Relaxed crystal structures

CsVSe2 (P-1), relaxed in r2SCAN+rVV10:
{"group": "P-1", "cell": {"a": 6.002, "b": 7.331, "c": 7.395, "alpha": 118.1, "beta": 103.19, "gamma": 99.99}, "sites": [["Cs", "2i", 0.2423, 0.1553, 0.3581], ["V", "2i", 0.244, 0.5023, 0.998], ["Se", "2i", 0.1112, 0.6038, 0.3045], ["Se", "2i", 0.4159, 0.2173, 0.9294]]}

CsFeSe2 (C2/c), relaxed in r2SCAN+rVV10:
{"group": "C2/c", "cell": {"a": 7.655, "b": 12.468, "c": 5.742, "beta": 111.88}, "sites": [["Cs", "4e", 0, 0.1428, 0.25], ["Fe", "4e", 0, 0.5014, 0.25], ["Se", "8f", 0.187, 0.3939, 0.095]]}

KFeSe2 (C2/c), relaxed in r2SCAN+rVV10:
{"group": "C2/c", "cell": {"a": 7.243, "b": 11.593, "c": 5.635, "beta": 113.91}, "sites": [["K", "4e", 0, 0.1381, 0.25], ["Fe", "4e", 0, 0.5038, 0.25], ["Se", "8f", 0.2027, 0.3855, 0.1115]]}

AgFeSe2 (I-42d), relaxed in r2SCAN+rVV10:
{"group": "I-42d", "cell": {"a": 5.898, "c": 10.854}, "sites": [["Ag", "4a", 0, 0, 0], ["Fe", "4b", 0, 0, 0.5], ["Se", "8d", 0.2881, 0.25, 0.125]]}

CsFeSe2 (C2/c), relaxed in r2SCAN+rVV10:
{"group": "C2/c", "cell": {"a": 7.744, "b": 12.157, "c": 5.615, "beta": 110.98}, "sites": [["Cs", "4e", 0, 0.1405, 0.25], ["Fe", "4e", 0, 0.502, 0.25], ["Se", "8f", 0.1859, 0.3932, 0.0933]]}

CsFeSe2 (C2/m), relaxed in r2SCAN+rVV10:
{"group": "C2/m", "cell": {"a": 13.404, "b": 5.657, "c": 7.364, "beta": 117.55}, "sites": [["Cs", "4i", 0.3293, 0, 0.3608], ["Fe", "4g", 0, 0.2492, 0], ["Se", "4i", 0.0125, 0, 0.2662], ["Se", "4i", 0.1582, 0.5, 0.1168]]}

CsFeSe2 (C2/c), relaxed in HSE06:
{"group": "C2/c", "cell": {"a": 7.861, "b": 12.837, "c": 5.884, "beta": 111.7}, "sites": [["Cs", "4e", 0, 0.1435, 0.25], ["Fe", "4e", 0, 0.5021, 0.25], ["Se", "8f", 0.1831, 0.3974, 0.0944]]}

KFeSe2 (I-42d), relaxed in r2SCAN+rVV10:
{"group": "I-42d", "cell": {"a": 7.196, "c": 8.628}, "sites": [["K", "4a", 0, 0, 0], ["Fe", "4b", 0, 0, 0.5], ["Se", "8d", 0.3493, 0.25, 0.125]]}

TlFeSe2 (C2/m), relaxed in r2SCAN+rVV10:
{"group": "C2/m", "cell": {"a": 12.041, "b": 5.539, "c": 7.12, "beta": 119.16}, "sites": [["Tl", "4i", 0.3256, 0, 0.3681], ["Fe", "4g", 0, 0.2514, 0], ["Se", "4i", 0.0407, 0, 0.2925], ["Se", "4i", 0.1771, 0.5, 0.0895]]}

BaCoSe2 (C2/c), relaxed in r2SCAN+rVV10:
{"group": "C2/c", "cell": {"a": 7.225, "b": 11.5, "c": 5.549, "beta": 111.7}, "sites": [["Ba", "4e", 0, 0.1405, 0.25], ["Co", "4e", 0, 0.5123, 0.25], ["Se", "8f", 0.2138, 0.3853, 0.1268]]}

FrFeSe2 (C2/c), relaxed in r2SCAN+rVV10:
{"group": "C2/c", "cell": {"a": 7.784, "b": 12.687, "c": 5.76, "beta": 111.54}, "sites": [["Fr", "4e", 0, 0.1437, 0.25], ["Fe", "4e", 0, 0.5011, 0.25], ["Se", "8f", 0.1832, 0.3958, 0.0924]]}
